Relaxed crystal structures

Au4Si (I-42m), relaxed in r2SCAN:
{"group": "I-42m", "cell": {"a": 5.71, "c": 5.531}, "sites": [["Au", "8i", 0.2045, 0.2045, 0.3378], ["Si", "2a", 0, 0, 0]]}

AuSiBi (P213), relaxed in r2SCAN:
{"group": "P2_13", "cell": {"a": 6.463}, "sites": [["Au", "4a", 0.9671, 0.9671, 0.9671], ["Si", "4a", 0.3804, 0.3804, 0.3804], ["Bi", "4a", 0.6228, 0.6228, 0.6228]]}

Au8PbSi (P-42m), relaxed in r2SCAN:
{"group": "P-42m", "cell": {"a": 6.034, "c": 5.571}, "sites": [["Si", "1a", 0, 0, 0], ["Pb", "1b", 0.5, 0.5, 0.5], ["Au", "4n", 0.1856, 0.1856, 0.3457], ["Au", "4n", 0.2829, 0.2829, 0.8736]]}

Au3TlSi (P4/nmm), relaxed in r2SCAN:
{"group": "P4/nmm", "origin": 2, "cell": {"a": 6.464, "c": 5.151}, "sites": [["Tl", "2a", 0.75, 0.25, 0], ["Au", "4e", 0, 0, 0.5], ["Au", "2c", 0.25, 0.25, 0.1472], ["Si", "2c", 0.25, 0.25, 0.69]]}

Au3TlSi (Pm-3m), relaxed in r2SCAN:
{"group": "Pm-3m", "cell": {"a": 4.847}, "sites": [["Tl", "1a", 0, 0, 0], ["Si", "1b", 0.5, 0.5, 0.5], ["Au", "3c", 0, 0.5, 0.5]]}

Au3PbSi (Amm2), relaxed in PBEsol:
{"group": "Amm2", "cell": {"a": 4.504, "b": 6.958, "c": 6.599}, "sites": [["Si", "2b", 0.5, 0, 0], ["Au", "2a", 0, 0, 0.1561], ["Au", "4e", 0.5, 0.2046, 0.3241], ["Pb", "2a", 0, 0, 0.6416]]}

PtAu3Si (Cm), relaxed in r2SCAN:
{"group": "Cm", "cell": {"a": 5.4, "b": 8.733, "c": 4.892, "beta": 129.71}, "sites": [["Si", "2a", 0, 0, 0], ["Pt", "2a", 0.5694, 0, 0.3868], ["Au", "2a", 0.2231, 0, 0.6503], ["Au", "4b", 0.7541, 0.2124, 0.1015]]}

Au3TlSi (Amm2), relaxed in r2SCAN:
{"group": "Amm2", "cell": {"a": 4.505, "b": 6.842, "c": 7.053}, "sites": [["Si", "2b", 0.5, 0, 0], ["Au", "2a", 0, 0, 0.142], ["Au", "4e", 0.5, 0.2084, 0.3164], ["Tl", "2a", 0, 0, 0.6109]]}
